Relaxed structures from a DFT study of EtSH adsorbed on bare Ge(100), with buckled dimers (p(2×2))

They can include metastable forms and reference structures, such as a clean host or a free molecule. Learned potentials proposed many of the starting structures, and made any amorphous part.

A slab (C2Ge56H22S), relaxed in r2SCAN+rVV10 with the first 32 atoms held:
81
Lattice="11.3135 0 0 0 11.3135 0 0 0 31" pbc="T T F"
H 3.683 0.842 5.007
H 9.322 0.855 5
H 4.815 1.974 5.007
H 10.459 1.992 5
H 0.855 3.665 5
H 6.498 3.683 5.007
H 1.992 4.802 5
H 7.63 4.815 5.007
H 3.665 6.511 5
H 9.34 6.498 5.007
H 4.802 7.649 5
H 10.472 7.63 5.007
H 0.842 9.34 5.007
H 6.511 9.322 5
H 1.974 10.472 5.007
H 7.649 10.459 5
Ge 2.828 0 5.938
Ge 8.485 0 5.938
Ge 0 2.828 5.938
Ge 5.657 2.828 5.938
Ge 2.828 5.657 5.938
Ge 8.485 5.657 5.938
Ge 0 8.485 5.938
Ge 5.657 8.485 5.938
Ge 1.414 1.414 7.353
Ge 7.071 1.414 7.353
Ge 4.243 4.243 7.353
Ge 9.899 4.243 7.353
Ge 1.414 7.071 7.353
Ge 7.071 7.071 7.353
Ge 4.243 9.899 7.353
Ge 9.899 9.899 7.353
Ge 11.304 0.01 8.761
Ge 8.53 2.788 8.76
Ge 2.784 2.874 8.758
Ge 0.007 5.652 8.759
Ge 5.649 5.666 8.763
Ge 2.873 8.444 8.763
Ge 8.441 8.526 8.761
Ge 5.666 11.294 8.755
Ge 4.222 1.426 10.065
Ge 7.097 4.225 10.084
Ge 9.873 7.086 10.085
Ge 1.434 9.88 10.086
Ge 9.922 1.396 10.262
Ge 1.396 4.274 10.257
Ge 4.266 7.055 10.267
Ge 7.044 9.911 10.264
Ge 5.646 2.818 11.434
Ge 2.82 0.016 11.469
Ge 8.467 5.681 11.478
Ge 11.305 8.489 11.466
Ge 8.47 0.005 11.708
Ge 11.305 2.856 11.712
Ge 2.83 5.663 11.722
Ge 5.656 8.481 11.742
Ge 7.105 1.584 13.038
Ge 4.252 4.08 12.994
Ge 9.849 9.756 13.048
Ge 1.562 1.485 13.058
Ge 9.734 4.223 13.054
Ge 7.224 7.084 13.078
Ge 1.437 7.233 13.064
Ge 4.085 9.89 13.06
Ge 4.971 0.714 13.829
Ge 10.607 6.359 13.839
Ge 0.66 10.667 13.819
Ge 6.305 4.991 14.026
Ge 3.296 2.42 14.63
Ge 2.335 8.994 14.638
Ge 8.07 3.243 14.674
Ge 8.927 8.052 14.668
H 3.543 6.015 15.242
H 4.411 7.356 15.995
C 4.044 6.34 16.156
S 5.558 5.338 16.331
H 4.938 4.13 16.355
H 2.283 6.892 17.222
C 3.146 6.24 17.371
H 2.787 5.22 17.509
H 3.662 6.557 18.278

A slab (C2Ge56H22S), relaxed in r2SCAN+rVV10 with the first 32 atoms held:
81
Lattice="11.3135 0 0 0 11.3135 0 0 0 31" pbc="T T F"
H 3.683 0.842 5.007
H 9.322 0.855 5
H 4.815 1.974 5.007
H 10.459 1.992 5
H 0.855 3.665 5
H 6.498 3.683 5.007
H 1.992 4.802 5
H 7.63 4.815 5.007
H 3.665 6.511 5
H 9.34 6.498 5.007
H 4.802 7.649 5
H 10.472 7.63 5.007
H 0.842 9.34 5.007
H 6.511 9.322 5
H 1.974 10.472 5.007
H 7.649 10.459 5
Ge 2.828 0 5.938
Ge 8.485 0 5.938
Ge 0 2.828 5.938
Ge 5.657 2.828 5.938
Ge 2.828 5.657 5.938
Ge 8.485 5.657 5.938
Ge 0 8.485 5.938
Ge 5.657 8.485 5.938
Ge 1.414 1.414 7.353
Ge 7.071 1.414 7.353
Ge 4.243 4.243 7.353
Ge 9.899 4.243 7.353
Ge 1.414 7.071 7.353
Ge 7.071 7.071 7.353
Ge 4.243 9.899 7.353
Ge 9.899 9.899 7.353
Ge 11.305 0.014 8.756
Ge 8.527 2.786 8.765
Ge 2.782 2.872 8.756
Ge 0.007 5.648 8.76
Ge 5.649 5.665 8.76
Ge 2.874 8.443 8.764
Ge 8.442 8.525 8.759
Ge 5.669 11.301 8.76
Ge 4.221 1.436 10.071
Ge 7.097 4.232 10.087
Ge 9.877 7.092 10.082
Ge 1.435 9.889 10.076
Ge 9.917 1.385 10.265
Ge 1.392 4.26 10.259
Ge 4.274 7.052 10.266
Ge 7.052 9.913 10.264
Ge 0.009 8.492 11.445
Ge 2.841 -0.001 11.465
Ge 5.653 2.828 11.452
Ge 8.504 5.641 11.476
Ge 0.001 2.818 11.718
Ge 2.83 5.656 11.709
Ge 5.682 8.469 11.737
Ge 8.495 11.288 11.727
Ge 7.081 1.546 13.035
Ge 4.215 4.092 13.047
Ge 9.747 4.209 13.038
Ge 1.417 7.231 12.989
Ge 1.566 1.432 13.054
Ge 7.267 7.095 13.086
Ge 9.877 9.713 13.072
Ge 4.089 9.849 13.063
Ge 6.362 4.955 13.821
Ge 0.706 10.595 13.825
Ge 4.949 0.677 13.861
Ge 10.726 6.243 14.035
Ge 8.024 3.248 14.619
Ge 2.373 8.89 14.636
Ge 3.26 2.395 14.652
Ge 8.968 8.02 14.734
H 1.491 4.733 15.464
H 10.589 3.549 16.116
S 0.603 5.551 16.081
C 10.918 4.247 16.887
H 9.099 5.417 16.899
H 0.28 3.736 17.574
C 9.746 4.888 17.601
H 9.149 4.11 18.078
H 10.078 5.592 18.365

A slab (C2Ge56H22S), relaxed in r2SCAN+rVV10 with the first 32 atoms held:
81
Lattice="11.3135 0 0 0 11.3135 0 0 0 31" pbc="T T F"
H 3.683 0.842 5.007
H 9.322 0.855 5
H 4.815 1.974 5.007
H 10.459 1.992 5
H 0.855 3.665 5
H 6.498 3.683 5.007
H 1.992 4.802 5
H 7.63 4.815 5.007
H 3.665 6.511 5
H 9.34 6.498 5.007
H 4.802 7.649 5
H 10.472 7.63 5.007
H 0.842 9.34 5.007
H 6.511 9.322 5
H 1.974 10.472 5.007
H 7.649 10.459 5
Ge 2.828 0 5.938
Ge 8.485 0 5.938
Ge 0 2.828 5.938
Ge 5.657 2.828 5.938
Ge 2.828 5.657 5.938
Ge 8.485 5.657 5.938
Ge 0 8.485 5.938
Ge 5.657 8.485 5.938
Ge 1.414 1.414 7.353
Ge 7.071 1.414 7.353
Ge 4.243 4.243 7.353
Ge 9.899 4.243 7.353
Ge 1.414 7.071 7.353
Ge 7.071 7.071 7.353
Ge 4.243 9.899 7.353
Ge 9.899 9.899 7.353
Ge 11.305 0.009 8.76
Ge 8.527 2.784 8.764
Ge 2.784 2.875 8.757
Ge 0.007 5.65 8.76
Ge 5.641 5.667 8.756
Ge 2.871 8.443 8.764
Ge 8.443 8.53 8.759
Ge 5.668 11.303 8.761
Ge 4.22 1.437 10.074
Ge 7.08 4.223 10.075
Ge 9.876 7.094 10.081
Ge 1.425 9.874 10.086
Ge 9.918 1.385 10.265
Ge 1.397 4.267 10.26
Ge 4.271 7.054 10.266
Ge 7.054 9.92 10.265
Ge 8.474 5.65 11.444
Ge 2.828 0.003 11.455
Ge 5.658 2.818 11.466
Ge 0.012 8.469 11.473
Ge -0.001 2.831 11.709
Ge 2.838 5.658 11.719
Ge 5.679 8.477 11.73
Ge 8.499 11.292 11.734
Ge 1.564 1.446 13.046
Ge 9.735 4.243 12.987
Ge 1.444 7.225 13.036
Ge 4.105 9.885 13.042
Ge 7.119 1.568 13.063
Ge 4.226 4.095 13.056
Ge 7.26 7.099 13.075
Ge 9.874 9.709 13.08
Ge 6.377 4.957 13.829
Ge 0.698 10.614 13.817
Ge 4.977 0.704 13.859
Ge 10.721 6.247 14.031
Ge 3.264 2.394 14.648
Ge 8.079 3.285 14.636
Ge 2.394 8.947 14.626
Ge 8.957 8.011 14.732
H 0.592 4.014 15.567
H 2.321 5.888 15.743
S 0.085 5.131 16.137
C 1.689 5.855 16.632
H 1.45 6.884 16.905
H 2.549 4.057 17.465
C 2.323 5.08 17.768
H 3.262 5.563 18.047
H 1.676 5.054 18.645

A slab (C2Ge56H22S), relaxed in r2SCAN+rVV10 with the first 32 atoms held:
81
Lattice="11.3135 0 0 0 11.3135 0 0 0 31" pbc="T T F"
H 3.683 0.842 5.007
H 9.322 0.855 5
H 4.815 1.974 5.007
H 10.459 1.992 5
H 0.855 3.665 5
H 6.498 3.683 5.007
H 1.992 4.802 5
H 7.63 4.815 5.007
H 3.665 6.511 5
H 9.34 6.498 5.007
H 4.802 7.649 5
H 10.472 7.63 5.007
H 0.842 9.34 5.007
H 6.511 9.322 5
H 1.974 10.472 5.007
H 7.649 10.459 5
Ge 2.828 0 5.938
Ge 8.485 0 5.938
Ge 0 2.828 5.938
Ge 5.657 2.828 5.938
Ge 2.828 5.657 5.938
Ge 8.485 5.657 5.938
Ge 0 8.485 5.938
Ge 5.657 8.485 5.938
Ge 1.414 1.414 7.353
Ge 7.071 1.414 7.353
Ge 4.243 4.243 7.353
Ge 9.899 4.243 7.353
Ge 1.414 7.071 7.353
Ge 7.071 7.071 7.353
Ge 4.243 9.899 7.353
Ge 9.899 9.899 7.353
Ge 11.305 0.015 8.755
Ge 8.528 2.785 8.764
Ge 2.783 2.872 8.757
Ge 0.007 5.649 8.76
Ge 5.649 5.665 8.76
Ge 2.873 8.442 8.763
Ge 8.441 8.527 8.759
Ge 5.668 11.302 8.761
Ge 4.222 1.437 10.075
Ge 7.098 4.231 10.085
Ge 9.877 7.094 10.081
Ge 1.435 9.89 10.074
Ge 9.917 1.385 10.266
Ge 1.391 4.259 10.26
Ge 4.272 7.051 10.265
Ge 7.051 9.916 10.264
Ge 0.008 8.496 11.444
Ge 5.657 2.828 11.455
Ge 8.503 5.645 11.472
Ge 2.841 11.311 11.466
Ge 0 2.818 11.719
Ge 2.828 5.657 11.709
Ge 5.679 8.47 11.733
Ge 8.495 11.291 11.729
Ge 7.089 1.552 13.042
Ge 4.214 4.093 13.046
Ge 9.746 4.213 13.036
Ge 1.415 7.235 12.986
Ge 1.565 1.43 13.056
Ge 7.263 7.096 13.079
Ge 9.872 9.71 13.074
Ge 4.091 9.849 13.063
Ge 6.359 4.959 13.817
Ge 0.7 10.593 13.828
Ge 4.957 0.678 13.855
Ge 10.725 6.249 14.031
Ge 3.269 2.389 14.646
Ge 8.027 3.263 14.626
Ge 2.373 8.89 14.635
Ge 8.959 8.013 14.73
H 11.276 3.293 15.639
H 1.677 5.179 15.6
S 0.506 5.568 16.151
C 11.211 3.89 16.55
H 10.154 4.031 16.78
H 1.722 3.153 17.442
C 0.67 3.281 17.702
H 0.258 2.295 17.925
H 0.598 3.896 18.6
